Relaxed surfaces of SiCa7Mn16As16 (Cm)

Miller indices refer to the conventional cell with roughly a = 14.6 Å, b = 8.4 Å, c = 13.9 Å, beta = 90.2°. A slab's termination, or an adsorbate's site, needn't be the most stable one. Unless it was free, the lattice is the bulk crystal's, which may come from another functional.

A (11-1) slab (32 As, 14 Ca, 32 Mn and 2 Si atoms), relaxed in r2SCAN with the first 40 atoms held:
80
Lattice="8.4534 0 0 4.2263 15.6581 0 0 0 26.6082" pbc="T T F"
Mn 2.152 7.739 10.773
Mn 6.375 7.771 10.782
Mn 4.229 15.621 10.751
Mn 8.493 15.626 10.755
As 2.162 1.345 11.426
As 6.349 1.267 11.447
Si 3.81 3.393 11.42
As 4.246 9.076 11.451
As 8.502 9.062 11.486
Ca 8.408 3.399 11.694
Ca 6.368 11.233 11.693
Ca 10.6 11.248 11.698
As 2.166 5.474 11.933
As 6.363 5.553 11.942
As 4.278 13.408 11.947
As 8.479 13.396 11.935
Mn 4.265 6.835 12.614
Mn 8.46 6.831 12.632
Mn 6.389 14.734 12.621
Mn 10.603 14.709 12.618
Mn 2.152 1.68 14.008
Mn 6.338 1.658 13.976
Mn 4.236 9.468 13.994
Mn 8.483 9.458 14.04
As 4.252 2.965 14.674
As 8.47 2.959 14.676
As 6.364 10.771 14.69
As 10.592 10.783 14.694
Ca 6.335 5.078 14.884
Ca 4.259 12.941 14.938
Ca 8.493 12.945 14.93
Ca 2.152 5.073 14.952
As 4.23 7.241 15.161
As 8.465 7.219 15.249
As 6.377 15.098 15.169
As 10.598 15.083 15.173
Mn 8.477 0.739 15.85
Mn 6.327 8.543 15.839
Mn 4.27 0.758 15.86
Mn 10.589 8.559 15.891
Mn 8.423 6.152 7.826
Mn 6.348 13.985 7.852
Mn 10.568 13.989 7.863
Mn 4.209 6.16 8.04
As 2.089 7.43 8.184
As 6.33 7.44 8.187
As 4.231 15.268 8.161
As 8.453 15.282 8.162
Ca 2.079 1.735 8.506
Ca 4.234 9.597 8.541
Ca 6.336 1.732 8.568
As 8.417 3.834 8.641
Ca 8.458 9.584 8.565
As 6.352 11.674 8.676
As 10.576 11.677 8.683
As 4.174 3.811 8.865
Mn 2.022 5.13 9.376
Mn 6.352 5.134 9.429
Mn 4.242 12.965 9.385
Mn 8.46 12.968 9.379
Mn 4.238 3.377 17.213
Mn 8.526 3.402 17.231
Mn 6.41 11.183 17.245
Mn 10.637 11.21 17.27
Si 8.012 6.656 17.786
As 2.144 4.664 17.926
As 6.381 4.741 17.874
As 4.307 12.498 17.938
As 8.502 12.472 17.948
Ca 4.181 6.757 18.114
Ca 6.404 14.585 18.096
Ca 10.616 14.572 18.096
As 8.498 1.084 18.433
As 6.411 8.807 18.4
As 10.657 8.916 18.434
As 4.294 1.088 18.451
Mn 6.399 2.395 18.709
Mn 8.523 10.108 18.709
Mn 4.31 10.165 18.71
Mn 2.168 2.368 18.757

A (010) slab (48 As, 21 Ca, 48 Mn and 3 Si atoms, net moment 4 μB), relaxed in r2SCAN with the first 60 atoms held:
120
Lattice="13.8565 0 0 0.0307 14.6561 0 0 0 27.7192" pbc="T T F"
Mn 11.26 1.208 11.739
Ca 0.008 3.729 11.724
Ca 6.941 3.665 11.744
Mn 2.625 6.112 11.724
As 5.15 6.115 11.746
As 12.098 6.122 11.749
As 1.743 8.549 11.699
Mn 4.288 8.542 11.731
Mn 9.607 13.428 11.746
As 1.727 1.221 11.806
Mn 4.273 1.214 11.774
As 8.738 1.222 11.752
Mn 9.592 6.1 11.758
Mn 11.276 8.536 11.765
As 8.753 8.55 11.753
Ca 6.957 10.993 11.76
Ca 0.023 11.057 11.781
Mn 2.641 13.44 11.781
As 5.165 13.443 11.759
As 12.113 13.45 11.756
Si 0.124 0.509 13.86
Mn 9.604 2.419 13.86
As 12.169 2.414 13.86
Mn 2.628 2.505 13.86
As 5.134 2.457 13.86
As 1.796 4.926 13.86
Mn 4.31 4.913 13.86
As 8.75 4.856 13.86
Mn 11.265 4.907 13.86
Ca 6.96 7.318 13.86
Ca 13.836 7.327 13.86
As 5.129 9.742 13.86
Mn 2.621 9.796 13.86
Mn 9.588 9.79 13.86
As 12.099 9.794 13.86
As 1.816 12.217 13.86
Mn 4.32 12.198 13.86
As 8.746 12.221 13.86
Mn 11.279 12.255 13.86
Ca 6.972 14.653 13.86
As 1.727 1.221 15.913
Mn 4.273 1.214 15.945
Ca 0.023 11.057 15.939
Mn 2.641 13.44 15.938
As 8.738 1.222 15.968
Mn 11.26 1.208 15.98
Ca 0.008 3.729 15.995
Ca 6.941 3.665 15.975
Mn 2.625 6.112 15.996
As 5.15 6.115 15.973
Mn 9.592 6.1 15.961
As 12.098 6.122 15.97
As 1.743 8.549 16.021
Mn 4.288 8.542 15.989
Mn 11.276 8.536 15.954
As 8.753 8.55 15.966
Ca 6.957 10.993 15.959
As 5.165 13.443 15.96
Mn 9.607 13.428 15.973
As 12.113 13.45 15.963
As 8.687 1.302 7.51
As 5.379 6.078 7.453
As 1.602 8.792 7.514
As 12.092 13.5 7.474
Mn 11.161 1.163 7.731
Ca 6.941 3.712 7.726
Ca 13.872 11.247 7.668
Mn 9.603 13.639 7.696
Mn 4.059 7.996 7.997
Si 13.848 8.288 9.275
Mn 2.073 7.208 9.395
Mn 4.282 5.05 9.476
Mn 9.569 2.473 9.623
As 12.142 2.452 9.633
Ca 6.921 7.23 9.644
As 5.101 9.702 9.586
Mn 2.53 9.851 9.609
As 12.131 9.881 9.641
As 8.698 12.252 9.599
Mn 11.255 12.361 9.579
Ca 6.98 0.138 9.669
As 5.117 2.455 9.672
As 1.727 4.897 9.672
As 8.785 4.911 9.658
As 1.825 12.29 9.656
Ca 13.809 14.637 9.678
Mn 11.219 4.757 9.864
Mn 2.751 2.732 10.027
Mn 9.667 10.017 9.96
Mn 4.235 11.98 9.955
Mn 2.751 2.732 17.692
Mn 9.667 10.017 17.759
Mn 4.235 11.98 17.764
Mn 11.219 4.757 17.855
Ca 6.98 0.138 18.05
As 5.117 2.455 18.047
As 1.727 4.897 18.047
Ca 13.809 14.637 18.042
Mn 9.569 2.473 18.096
As 12.142 2.452 18.086
As 8.785 4.911 18.061
Ca 6.921 7.23 18.075
As 5.101 9.702 18.133
Mn 2.53 9.851 18.11
As 12.131 9.881 18.078
As 1.825 12.29 18.064
As 8.698 12.252 18.121
Mn 11.255 12.361 18.14
Mn 4.282 5.05 18.243
Mn 2.073 7.208 18.325
Si 13.848 8.288 18.444
Mn 4.059 7.996 19.723
Mn 11.161 1.163 19.988
Ca 6.941 3.712 19.993
Mn 9.603 13.639 20.023
Ca 13.872 11.247 20.051
As 8.687 1.302 20.209
As 1.602 8.792 20.205
As 12.092 13.5 20.245
As 5.379 6.078 20.266

A (201) slab (32 As, 14 Ca, 32 Mn and 2 Si atoms), relaxed in r2SCAN with the first 40 atoms held:
80
Lattice="8.4286 0 0 -4.2143 15.6885 0 0 0 26.6716" pbc="T T F"
Mn 2.136 1.697 10.792
Mn 6.293 1.697 10.792
Mn 0 9.503 10.845
Mn 4.214 9.511 10.792
As 0 2.984 11.453
As 4.214 2.997 11.488
As -2.108 10.828 11.498
As 2.108 10.828 11.498
Ca 2.135 5.124 11.676
Ca 6.293 5.124 11.676
Ca 0 12.989 11.742
Ca 4.214 12.989 11.75
As 0 7.237 12.047
As 4.214 7.289 11.961
As -2.101 15.151 11.968
As 2.101 15.151 11.968
Mn 0 0.767 12.639
Mn 4.214 0.792 12.675
Mn -2.12 8.605 12.689
Mn 2.12 8.605 12.689
Mn 0 3.38 13.982
Mn 4.214 3.416 14.004
Mn -2.113 11.231 14.056
Mn 2.113 11.231 14.056
Si 0 6.526 14.577
As 2.053 4.775 14.697
As 6.375 4.775 14.697
As 0 12.557 14.721
As 4.214 12.556 14.763
Ca 4.214 6.905 14.954
Ca -2.099 14.712 14.972
Ca 2.099 14.712 14.972
As 0 1.186 15.195
As 4.214 1.224 15.224
As -2.104 9.005 15.208
As 2.104 9.005 15.208
Mn 2.085 2.528 15.892
Mn 6.343 2.528 15.892
Mn 0 10.301 15.875
Mn 4.214 10.309 15.893
Mn 0 0.016 7.912
Mn 2.117 7.854 7.917
Mn 6.312 7.854 7.917
Mn 4.214 0.112 7.962
As 2.087 1.326 8.245
As 6.342 1.326 8.245
As 4.214 9.16 8.208
As 0 9.106 8.269
Ca 0 3.38 8.526
Ca -2.097 11.35 8.582
Ca 2.097 11.35 8.582
As 2.159 5.512 8.703
As 6.27 5.512 8.703
As 0 13.421 8.719
As 4.214 13.387 8.746
Si 4.214 3.891 8.91
Mn 4.214 6.884 9.434
Mn -2.111 14.711 9.406
Mn 2.111 14.711 9.406
Mn 0 6.811 9.469
Mn 2.087 5.144 17.287
Mn 6.342 5.144 17.287
Mn 0 12.964 17.283
Mn 4.214 12.967 17.309
As 0 6.401 17.975
As 4.214 6.409 17.951
As -2.103 14.261 17.989
As 2.103 14.261 17.989
Ca 0 0.662 18.131
Ca -2.09 8.493 18.101
Ca 2.09 8.493 18.101
Ca 4.214 0.663 18.152
As 2.102 2.809 18.467
As 6.327 2.809 18.467
As 0 10.646 18.468
As 4.214 10.639 18.485
Mn 0 4.11 18.82
Mn 4.214 4.094 18.753
Mn -2.107 11.931 18.791
Mn 2.107 11.931 18.791
